Relaxed point defects in ScGa7N8 (Cm)

Each is one defect in a periodic cell, named by the atoms that it adds and removes. Nearby atoms may have rearranged, and its site needn't be the most stable one. Unless it was free, the lattice is the bulk crystal's, which may come from another functional.

Mn in place of one Sc atom (Ga56MnN64Sc7, charge +1, atomic moments summing to 2.9 μB), relaxed in r2SCAN:
128
Lattice="-10.4336 -6.4452 -0.0031 10.4336 -6.4452 0.0031 0.0086 -6.4452 11.1743" pbc="T T T"
Sc -5.213 -9.67 0.001
N -3.129 -9.687 0
N 2.006 -9.68 0.011
N -8.447 -6.449 0.02
Ga -5.185 -6.445 0.025
N -3.191 -6.445 0.016
Sc -0.024 -6.443 0.014
Ga 5.189 -6.445 0.021
N 7.166 -6.445 0.008
Sc -5.213 -3.221 0.001
N -3.129 -3.202 0
N 2.006 -3.211 0.011
N -0.606 -11.381 0.881
Ga -2.6 -11.306 0.926
Ga 7.836 -8.029 0.929
N -0.602 -1.503 0.882
Ga 2.636 -11.291 0.959
N -0.63 -8.172 0.976
Ga -2.578 -8.082 0.953
Ga -7.797 -8.048 0.958
N -5.859 -7.987 0.979
Ga 2.62 -8.045 0.955
N 4.56 -7.998 0.985
N -5.86 -4.904 0.978
N 4.561 -4.893 0.985
Ga -2.58 -4.806 0.953
Ga 2.621 -4.845 0.956
N -0.632 -4.714 0.977
N -3.228 -11.297 2.782
Ga 0.034 -11.302 2.782
N 1.982 -11.272 2.8
N -8.451 -8.066 2.798
Ga 0.021 -8.083 2.796
N 1.977 -8.069 2.807
Ga -10.4 -8.032 2.78
Ga -5.202 -8.041 2.798
N -3.237 -8.048 2.799
Ga 5.229 -8.04 2.795
N 7.205 -8.04 2.785
Ga -5.202 -4.851 2.798
Ga 5.23 -4.852 2.795
N -3.237 -4.844 2.799
Ga 0.019 -4.807 2.796
N 1.976 -4.823 2.807
N -0.669 -9.705 3.608
N -5.886 -6.446 3.649
N -0.67 -3.185 3.608
Ga -2.561 -12.892 3.722
N -0.594 -12.89 3.725
Ga 2.609 -12.891 3.716
Ga -7.774 -9.672 3.726
N -5.806 -9.67 3.73
Ga -2.618 -9.676 3.696
Ga 2.66 -9.667 3.728
N 4.627 -9.667 3.733
Ga 7.814 -9.662 3.7
Ga -2.559 -6.447 3.721
N -0.59 -6.445 3.73
Ga 2.602 -6.446 3.712
N 4.549 -6.446 3.651
N -3.139 -12.89 5.579
Ga 0.03 -12.891 5.61
N 2.016 -12.891 5.597
N -8.376 -9.671 5.582
Ga -5.188 -9.67 5.609
N -3.189 -9.665 5.591
Sc -0.015 -9.656 5.58
N 2.057 -9.665 5.583
Ga 5.245 -9.668 5.611
N 7.244 -9.672 5.594
Sc -5.213 -6.445 5.587
N -3.138 -6.445 5.58
Ga 0.028 -6.445 5.622
N 2.013 -6.446 5.599
Sc 5.217 -6.445 5.59
Sc -0.015 -3.233 5.58
Ga -2.578 -14.489 6.537
Ga 2.639 -14.518 6.539
Ga -7.8 -11.267 6.541
Ga -2.575 -11.292 6.537
Ga 2.637 -11.263 6.538
Ga 7.855 -11.298 6.548
Ga 2.636 -8.069 6.543
Ga -2.58 -8.037 6.545
N -0.631 -14.442 6.568
N -0.629 -11.338 6.567
N -5.856 -11.213 6.574
N 4.582 -11.212 6.572
N -5.85 -8.125 6.569
N 4.579 -8.123 6.576
N -0.631 -7.973 6.622
N -0.63 -4.916 6.621
Ga 0.027 -17.734 8.429
N -3.235 -14.513 8.391
Ga 0.022 -14.483 8.384
N 1.981 -14.496 8.39
N -8.454 -11.297 8.401
Ga -5.202 -11.264 8.387
N -3.235 -11.269 8.39
Ga 0.023 -11.296 8.385
N 1.982 -11.286 8.39
Ga 5.229 -11.265 8.387
N 7.202 -11.276 8.397
Ga -5.204 -8.071 8.385
N -3.231 -8.061 8.395
Ga 5.231 -8.072 8.391
Ga 0.029 -8.045 8.43
N 1.98 -8.04 8.403
N -0.664 -12.89 9.245
N -5.882 -9.667 9.242
N 4.551 -9.669 9.245
Ga -2.559 -16.115 9.308
N -0.593 -16.113 9.318
Ga 2.611 -16.112 9.299
Ga -7.779 -12.892 9.319
N -5.816 -12.891 9.331
Ga -2.61 -12.891 9.297
Ga 2.65 -12.891 9.311
N 4.614 -12.891 9.315
Ga 7.788 -12.891 9.33
Ga -2.558 -9.667 9.309
N -0.592 -9.666 9.318
Ga 2.611 -9.67 9.299
N -0.664 -6.443 9.429
Ga 0.044 -16.14 11.166
Mn -10.381 -12.886 11.162
N 2.056 -12.89 11.172
Ga 0.044 -9.636 11.168

Mn in place of one Sc atom (Ga28MnN32Sc3, charge +2, atomic moments summing to 2 μB), relaxed in HSE06:
64
Lattice="-5.2125 6.4452 5.5856 5.2125 6.4452 -5.5856 -5.2211 6.4452 -5.5887" pbc="T T T"
Ga 0.036 11.312 -8.364
N -0.662 9.712 -7.566
Ga -2.608 9.684 -7.479
Ga -2.608 16.097 -7.479
Ga -2.574 12.89 -7.443
N -0.6 12.89 -7.424
N -3.383 6.445 -5.587
Ga -0.021 6.445 -5.58
N 1.952 6.445 -5.578
N 2.074 9.644 -5.58
Ga -5.161 9.665 -5.615
N -3.193 9.678 -5.587
Sc -0.019 9.685 -5.595
N -3.163 12.89 -5.59
Ga -5.161 16.115 -5.615
N -3.193 16.102 -5.587
N -5.779 7.921 -4.726
Ga 2.596 8.029 -4.658
N -5.779 17.859 -4.726
N -0.688 7.99 -4.632
Ga -2.621 8.081 -4.618
N -5.844 11.155 -4.61
Ga -2.585 11.309 -4.622
Ga -2.585 14.471 -4.622
N -5.843 14.625 -4.61
N -0.631 11.365 -4.549
N -3.237 4.825 -2.781
N 1.992 4.85 -2.808
Ga 0.012 4.86 -2.811
Ga -5.177 8.023 -2.778
Ga 0.012 8.029 -2.811
N 1.992 8.04 -2.808
N -3.237 8.066 -2.781
Ga -5.199 11.252 -2.79
N -3.222 11.281 -2.768
Ga 0.044 11.259 -2.756
Ga -5.199 14.528 -2.79
N -3.221 14.499 -2.768
N -5.875 9.624 -1.981
Ga -2.56 3.219 -1.856
N -0.592 3.231 -1.861
Ga -2.598 6.445 -1.872
N -0.655 6.445 -1.941
Ga -2.56 9.671 -1.855
N -0.593 9.659 -1.861
Ga -7.809 12.89 -1.907
N -5.852 12.89 -1.862
Ga -2.654 12.89 -1.831
N -0.59 12.89 -1.704
Ga -5.17 6.445 0.048
N -3.175 6.445 0.016
Sc -0.016 6.445 0.009
Sc -5.232 9.65 -0.01
N -3.139 9.691 0.006
Mn -10.416 12.89 -0.006
Ga -2.616 11.305 0.927
Ga -2.572 4.805 0.951
N -5.843 7.97 1.037
Ga -2.572 8.085 0.951
Ga -7.834 11.254 0.967
N -5.901 11.345 0.954
N -3.227 4.837 2.807
Ga -5.168 8.076 2.83
N -3.227 8.053 2.807

Mn in place of one Sc atom (Ga28MnN32Sc3, charge +1, atomic moments summing to 2.9 μB), loosely relaxed in HSE06:
64
Lattice="-5.2125 6.4452 5.5856 5.2125 6.4452 -5.5856 -5.2211 6.4452 -5.5887" pbc="T T T"
Ga 0.027 11.309 -8.389
N -0.668 9.708 -7.566
Ga -2.616 9.679 -7.475
Ga -2.617 16.101 -7.475
Ga -2.572 12.89 -7.443
N -0.599 12.89 -7.427
N -3.227 6.445 -5.572
Ga -0.012 6.445 -5.575
N 1.953 6.445 -5.58
Ga -5.172 9.646 -5.602
N -3.193 9.67 -5.582
Sc -0.016 9.689 -5.596
N 2.066 9.653 -5.583
N -3.166 12.89 -5.588
Ga -5.173 16.134 -5.602
N -3.193 16.11 -5.582
N -5.825 7.954 -4.71
Ga 2.606 8.032 -4.661
N -5.825 17.826 -4.71
N -0.653 8.001 -4.623
Ga -2.592 8.05 -4.63
N -5.848 11.161 -4.613
Ga -2.589 11.301 -4.624
N -0.635 11.364 -4.553
Ga -2.589 14.48 -4.624
N -5.848 14.619 -4.613
N -3.236 4.825 -2.786
N 1.991 4.85 -2.801
Ga 0.019 4.853 -2.806
Ga -5.185 8.026 -2.804
Ga 0.019 8.037 -2.806
N 1.991 8.04 -2.801
N -3.236 8.065 -2.786
Ga -5.201 11.252 -2.792
N -3.232 11.274 -2.773
Ga -5.201 14.528 -2.792
N -3.232 14.506 -2.773
Ga 0.026 11.282 -2.746
N -5.88 9.627 -1.98
Ga -2.563 3.224 -1.859
N -0.594 3.229 -1.858
Ga -2.606 6.445 -1.877
N -0.659 6.445 -1.942
Ga -2.563 9.666 -1.859
N -0.594 9.661 -1.858
Ga -7.792 12.89 -1.863
N -5.83 12.89 -1.87
Ga -2.65 12.89 -1.841
N -0.664 12.89 -1.747
Ga -5.177 6.445 0.042
N -3.182 6.445 0.015
Sc -0.02 6.445 0.005
Sc -5.229 9.646 -0.01
N -3.146 9.682 0.002
Mn -10.395 12.89 -0.014
Ga -2.606 11.303 0.925
Ga -2.579 4.807 0.958
N -5.847 7.971 1.032
Ga -2.579 8.083 0.958
Ga -7.805 11.285 0.955
N -5.866 11.334 0.962
N -3.233 4.845 2.813
N -3.233 8.045 2.812
Ga -5.187 8.053 2.84

Mn in place of one Sc atom (Ga28MnN32Sc3, atomic moments summing to 3.8 μB), relaxed in HSE06:
64
Lattice="-5.2125 6.4452 5.5856 5.2125 6.4452 -5.5856 -5.2211 6.4452 -5.5887" pbc="T T T"
Ga 0.01 11.295 -8.382
Ga -2.623 9.669 -7.471
N -0.673 9.687 -7.544
Ga -2.623 16.111 -7.469
Ga -2.57 12.89 -7.441
N -0.6 12.891 -7.422
Mn -5.204 6.445 -5.572
Ga -0.002 6.447 -5.577
N 1.97 6.445 -5.586
Ga -5.189 9.622 -5.58
N -3.204 9.664 -5.58
Sc -0.003 9.67 -5.597
N 2.077 9.651 -5.586
N -3.165 12.891 -5.586
N -3.207 16.121 -5.579
Ga -5.193 16.159 -5.584
N -5.838 8.001 -4.621
Ga -2.594 8.036 -4.639
N -0.647 7.997 -4.61
Ga 2.629 8.033 -4.645
N -5.846 11.171 -4.614
Ga -2.588 11.292 -4.632
N -0.637 11.343 -4.598
Ga -2.589 14.49 -4.632
N -5.848 14.609 -4.616
N -5.853 17.781 -4.634
N -3.24 4.825 -2.786
Ga 0.012 4.846 -2.793
N 1.98 4.848 -2.789
Ga -5.197 8.045 -2.788
Ga 0.015 8.041 -2.794
N 1.982 8.041 -2.788
N -3.236 8.066 -2.783
Ga -5.199 11.256 -2.792
N -3.234 11.27 -2.782
Ga 0.019 11.302 -2.774
Ga -5.199 14.524 -2.794
N -3.233 14.508 -2.781
N -5.885 9.651 -1.951
Ga -2.559 3.22 -1.864
N -0.592 3.215 -1.857
Ga -2.614 6.445 -1.877
N -0.666 6.444 -1.935
Ga -2.558 9.67 -1.863
N -0.592 9.67 -1.859
Ga -7.792 12.891 -1.865
N -5.821 12.891 -1.875
Ga -2.599 12.888 -1.859
N -0.649 12.879 -1.879
Ga -5.186 6.444 0.034
N -3.187 6.444 0.014
Sc -0.015 6.445 0.005
Sc -5.22 9.664 -0.004
N -3.141 9.682 -0.001
N -8.39 12.901 -0.021
Ga -7.812 11.309 0.944
Ga -2.593 11.3 0.939
Ga -2.575 4.806 0.954
N -5.851 7.988 0.993
Ga -2.577 8.083 0.953
N -5.864 11.343 0.975
N -3.23 4.842 2.798
Ga -5.196 8.023 2.817
N -3.232 8.048 2.797

Mn in place of one Sc atom (Ga28MnN32Sc3, charge -1, atomic moments summing to 4.6 μB), relaxed in HSE06:
64
Lattice="-5.2125 6.4452 5.5856 5.2125 6.4452 -5.5856 -5.2211 6.4452 -5.5887" pbc="T T T"
Ga 0.003 11.273 -8.406
Ga -2.625 9.668 -7.465
N -0.678 9.67 -7.525
Ga -2.625 16.112 -7.465
Ga -2.562 12.89 -7.448
N -0.597 12.89 -7.439
Ga 0.001 6.445 -5.568
N 1.975 6.445 -5.578
Ga -5.202 9.637 -5.565
N -3.205 9.671 -5.578
Sc -0.002 9.67 -5.591
N 2.068 9.665 -5.59
N -3.148 12.89 -5.587
Ga -5.202 16.144 -5.565
N -3.205 16.109 -5.578
Ga -2.596 8.031 -4.645
N -0.64 7.999 -4.601
Ga 2.655 8.049 -4.645
N -5.862 8.122 -4.608
N -5.852 11.214 -4.613
Ga -2.583 11.289 -4.629
N -0.636 11.344 -4.603
Ga -2.583 14.49 -4.629
N -5.852 14.567 -4.613
N -5.862 17.658 -4.608
N -3.239 4.822 -2.786
Ga 0.015 4.845 -2.791
N 1.979 4.848 -2.784
Ga 0.015 8.045 -2.791
N 1.979 8.042 -2.784
Ga -5.21 8.062 -2.82
N -3.24 8.068 -2.786
Ga -5.206 11.261 -2.793
N -3.241 11.266 -2.782
Ga 0.007 11.314 -2.764
Ga -5.205 14.519 -2.793
N -3.241 14.514 -2.782
Ga -2.561 3.224 -1.863
N -0.595 3.224 -1.857
Ga -2.625 6.445 -1.883
N -0.676 6.445 -1.943
N -5.89 9.665 -1.939
Ga -2.561 9.665 -1.862
N -0.595 9.666 -1.857
Ga -7.789 12.89 -1.85
N -5.812 12.89 -1.869
Ga -2.6 12.89 -1.858
N -0.682 12.89 -1.938
Ga -5.193 6.445 0.021
N -3.198 6.445 0.01
Sc 0 6.445 -0.007
Sc -5.215 9.665 -0.005
N -3.145 9.67 -0.004
Mn -10.388 12.89 -0.008
N -8.315 12.89 -0.007
Ga -7.809 11.304 0.94
Ga -2.558 11.285 0.94
Ga -2.578 4.815 0.954
N -5.848 7.991 0.982
Ga -2.578 8.074 0.954
N -5.852 11.336 0.984
N -3.235 4.844 2.8
Ga -5.206 8.021 2.822
N -3.235 8.046 2.8

Mn in place of one Sc atom (Ga28MnN32Sc3, charge +4), loosely relaxed in HSE06:
64
Lattice="-5.2125 6.4452 5.5856 5.2125 6.4452 -5.5856 -5.2211 6.4452 -5.5887" pbc="T T T"
Ga 0.048 11.319 -8.318
N -0.66 9.72 -7.572
Ga -2.598 9.69 -7.485
Ga -2.597 16.09 -7.485
Ga -2.573 12.89 -7.436
N -0.6 12.89 -7.418
Mn -5.188 6.444 -5.58
N 1.923 6.445 -5.577
N 2.075 9.637 -5.58
Ga -5.145 9.703 -5.638
N -3.195 9.68 -5.591
Sc -0.021 9.689 -5.599
N -3.167 12.89 -5.59
Ga -5.145 16.077 -5.638
N -3.194 16.1 -5.591
N -5.747 7.835 -4.772
N -5.748 17.945 -4.772
Ga 2.531 8.026 -4.655
N -0.695 7.994 -4.636
Ga -2.602 8.148 -4.581
N -5.842 11.146 -4.613
Ga -2.577 11.326 -4.617
Ga -2.578 14.455 -4.617
N -5.843 14.635 -4.613
N -0.627 11.364 -4.538
N -3.239 4.823 -2.777
Ga 0.011 4.872 -2.814
N 1.991 4.854 -2.804
Ga 0.011 8.017 -2.814
N 1.991 8.036 -2.804
N -3.239 8.067 -2.777
Ga -5.197 11.238 -2.799
Ga 0.065 11.22 -2.775
N -3.217 11.282 -2.768
Ga -5.197 14.542 -2.799
N -3.217 14.498 -2.767
Ga -5.164 8.016 -2.733
N -5.871 9.615 -1.986
Ga -7.779 12.89 -1.993
N -0.593 3.227 -1.859
Ga -2.588 6.445 -1.869
N -0.652 6.445 -1.936
N -0.592 9.663 -1.859
N -5.849 12.89 -1.878
Ga -2.556 3.205 -1.849
Ga -2.556 9.685 -1.849
Ga -2.724 12.89 -1.827
N -0.541 12.89 -1.592
N -3.171 6.444 0.014
Sc -0.02 6.445 0.016
Sc -5.234 9.646 -0.013
N -3.137 9.697 0.005
N -8.713 12.89 -0.004
Ga -5.272 12.89 -0.002
Ga -5.162 6.445 0.066
Ga -2.566 4.801 0.933
Ga -2.566 8.088 0.933
N -5.909 11.34 0.95
Ga -2.682 11.309 0.93
N -5.839 7.971 1.047
Ga -7.815 11.188 1.005
N -3.223 4.833 2.805
Ga -5.148 8.115 2.81
N -3.223 8.057 2.805

Mn in place of one Sc atom (Ga28MnN32Sc3, charge +3, atomic moments summing to 1.2 μB), relaxed in HSE06:
64
Lattice="-5.2125 6.4452 5.5856 5.2125 6.4452 -5.5856 -5.2211 6.4452 -5.5887" pbc="T T T"
Ga 0.029 11.312 -8.37
N -0.665 9.712 -7.566
Ga -2.604 9.687 -7.477
Ga -2.603 16.094 -7.477
Ga -2.567 12.89 -7.439
N -0.599 12.89 -7.424
Ga -0.022 6.445 -5.583
N 1.954 6.445 -5.582
N 2.076 9.644 -5.584
Ga -5.168 9.664 -5.612
N -3.194 9.681 -5.59
Sc -0.018 9.688 -5.597
N -3.162 12.89 -5.593
Ga -5.168 16.116 -5.612
N -3.194 16.1 -5.59
N -5.777 7.921 -4.726
Ga 2.604 8.029 -4.654
N -5.778 17.859 -4.726
N -0.686 7.991 -4.636
Ga -2.612 8.08 -4.613
N -5.848 11.157 -4.611
Ga -2.575 11.311 -4.615
Ga -2.575 14.469 -4.615
N -5.849 14.623 -4.611
N -0.634 11.365 -4.548
N -3.243 4.824 -2.786
Ga 0.003 4.862 -2.815
N 1.987 4.853 -2.81
Ga -5.183 8.023 -2.784
Ga 0.003 8.027 -2.815
N 1.987 8.037 -2.81
N -3.243 8.065 -2.785
Ga -5.207 11.248 -2.795
N -3.226 11.283 -2.773
Ga 0.039 11.26 -2.756
Ga -5.207 14.532 -2.795
N -3.227 14.498 -2.773
N -5.877 9.623 -1.981
N -0.592 3.232 -1.86
Ga -2.593 6.445 -1.863
N -0.659 6.445 -1.939
N -0.591 9.657 -1.86
Ga -7.802 12.89 -1.902
N -5.849 12.89 -1.864
Ga -2.55 3.221 -1.848
Ga -2.55 9.669 -1.848
Ga -2.639 12.89 -1.822
N -0.59 12.89 -1.704
Ga -5.178 6.445 0.047
N -3.186 6.445 0.014
Sc -0.019 6.445 0.012
Sc -5.231 9.647 -0.011
N -3.136 9.691 0.001
Mn -10.409 12.89 -0.006
N -8.589 12.89 -0.005
N -5.898 11.344 0.949
Ga -2.608 11.306 0.932
Ga -2.569 4.803 0.958
N -5.846 7.97 1.037
Ga -2.569 8.087 0.958
Ga -7.824 11.255 0.972
N -3.231 4.837 2.808
Ga -5.174 8.075 2.829
N -3.231 8.053 2.808
